Relaxed point defects in Ag2HgSiTe2Se2 (C2)

Each is one defect in a periodic cell, named by the atoms that it adds and removes. Nearby atoms may have rearranged, and its site needn't be the most stable one. Unless it was free, the lattice is the bulk crystal's, which may come from another functional.

Ga in place of one Si atom (Ag12GaHg6Se12Si5Te12, charge -1), relaxed in r2SCAN+rVV10:
48
Lattice="-4.0978 9.0846 -5.4803 4.0978 9.0846 5.4803 5.1808 0 -10.8775" pbc="T T T"
Se 1.743 10.616 -14.434
Ag 2.622 5.841 -12.464
Ag 2.681 11.933 -12.447
Te 0.78 7.877 -11.816
Hg 5.112 9.621 -10.896
Hg 5.17 15.725 -10.881
Te 2.984 4.814 -9.938
Te 2.883 10.936 -9.895
Ag 1.013 8.856 -9.275
Se 5.668 7.554 -8.985
Se -1.01 10.598 -9.017
Se 5.689 13.628 -8.977
Ga 3.886 0.415 -8.156
Si 3.888 6.394 -8.159
Si 3.888 12.504 -8.158
Se 2.108 7.552 -7.33
Se 2.088 13.631 -7.342
Ag 0.092 5.83 -7.051
Ag 0.072 11.892 -7.052
Ag 6.762 8.858 -7.04
Te -1.818 7.87 -6.465
Te 4.793 4.809 -6.385
Te 4.89 10.936 -6.418
Hg 2.454 3.488 -5.579
Hg 2.662 9.618 -5.42
Hg 2.609 15.722 -5.429
Te 0.301 4.881 -4.472
Te 6.998 7.878 -4.499
Te 0.375 10.899 -4.499
Ag 5.156 5.837 -3.862
Ag -1.523 8.836 -3.922
Ag 5.103 11.934 -3.866
Se 3.113 7.551 -3.519
Se 3.087 13.628 -3.523
Si 1.298 0.376 -2.72
Si 1.298 6.432 -2.719
Si 1.298 12.479 -2.718
Se -0.515 7.555 -1.921
Se 6.03 10.615 -1.876
Se -0.49 13.631 -1.916
Ag 4.115 8.834 -1.517
Te 2.293 4.88 -0.965
Te 2.223 10.901 -0.937
Hg 0.142 3.485 0.142
Te 4.414 7.869 1.027
Ag 2.5 5.831 1.613
Ag 2.528 11.891 1.616
Se 3.606 10.596 3.581

Ga in place of one Si atom (Ag12GaHg6Se12Si5Te12, charge +1), relaxed in r2SCAN+rVV10:
48
Lattice="-4.0978 9.0846 -5.4803 4.0978 9.0846 5.4803 5.1808 0 -10.8775" pbc="T T T"
Se 1.713 10.543 -14.396
Ag 2.635 5.951 -12.498
Ag 2.698 11.986 -12.539
Te 0.732 7.852 -11.737
Hg 5.104 9.609 -10.772
Hg 5.175 15.625 -10.805
Hg 5.32 3.487 -10.609
Te 2.969 4.86 -9.977
Te 2.857 11.019 -9.941
Ag 1.042 8.965 -9.245
Se 5.666 7.502 -8.974
Se -1.05 10.577 -8.967
Se 5.72 13.598 -8.915
Ga 3.839 0.303 -8.163
Si 3.849 6.408 -8.139
Si 3.872 12.507 -8.136
Se 2.065 7.557 -7.339
Se 2.134 13.744 -7.328
Ag 6.789 8.98 -7.179
Ag 0.197 12.025 -7.238
Ag 0.07 5.84 -7.049
Te 4.725 4.757 -6.419
Te -1.864 7.84 -6.418
Te 4.8 10.873 -6.42
Hg 2.404 3.451 -5.515
Hg 2.612 9.516 -5.322
Hg 2.609 15.721 -5.186
Te 6.966 7.855 -4.632
Te 0.346 10.983 -4.619
Te 0.248 4.844 -4.479
Ag 5.236 5.759 -3.935
Ag -1.429 8.914 -3.917
Ag 5.186 11.932 -3.942
Se 3.126 7.448 -3.506
Se 3.107 13.574 -3.5
Si 1.256 0.352 -2.659
Si 1.267 6.377 -2.716
Si 1.271 12.458 -2.723
Se -0.492 7.579 -1.928
Se 6.047 10.637 -1.929
Se -0.493 13.664 -1.949
Ag 4.129 8.927 -1.65
Te 2.25 4.81 -0.969
Te 2.168 10.866 -0.949
Te 4.376 7.976 0.967
Ag 2.59 5.851 1.533
Ag 2.513 11.811 1.619
Se 3.605 10.636 3.631

Ga in place of one Si atom (Ag12GaHg6Se12Si5Te12, atomic moments summing to 0.7 μB), relaxed in r2SCAN+rVV10:
48
Lattice="-4.0978 9.0846 -5.4803 4.0978 9.0846 5.4803 5.1808 0 -10.8775" pbc="T T T"
Se 1.727 10.558 -14.419
Ag 2.635 5.923 -12.508
Ag 2.677 11.965 -12.509
Te 0.743 7.853 -11.773
Hg 5.104 9.606 -10.802
Hg 5.172 15.655 -10.822
Hg 5.32 3.485 -10.637
Te 2.972 4.86 -9.973
Te 2.862 10.992 -9.924
Ag 1.042 8.918 -9.269
Se 5.665 7.517 -8.968
Se -1.032 10.583 -8.988
Se 5.712 13.595 -8.94
Ga 3.855 0.354 -8.153
Si 3.858 6.399 -8.139
Si 3.873 12.504 -8.144
Se 2.076 7.557 -7.335
Se 2.127 13.716 -7.335
Ag 0.159 11.997 -7.181
Ag 0.086 5.831 -7.051
Ag 6.783 8.939 -7.123
Te -1.853 7.839 -6.455
Te 4.733 4.764 -6.403
Te 4.822 10.887 -6.421
Hg 2.4 3.452 -5.528
Hg 2.618 9.549 -5.349
Hg 2.61 15.733 -5.243
Te 6.974 7.876 -4.578
Te 0.345 10.971 -4.582
Te 0.255 4.866 -4.471
Ag -1.441 8.878 -3.953
Ag 5.209 5.793 -3.918
Ag 5.17 11.943 -3.932
Se 3.117 7.483 -3.517
Se 3.098 13.589 -3.504
Si 1.268 0.371 -2.683
Si 1.274 6.399 -2.713
Si 1.276 12.463 -2.718
Se -0.502 7.585 -1.931
Se 6.03 10.632 -1.916
Se -0.495 13.646 -1.932
Ag 4.124 8.878 -1.6
Te 2.261 4.838 -0.965
Te 2.183 10.865 -0.954
Te 4.379 7.943 0.997
Ag 2.557 5.842 1.566
Ag 2.52 11.826 1.6
Se 3.605 10.632 3.613
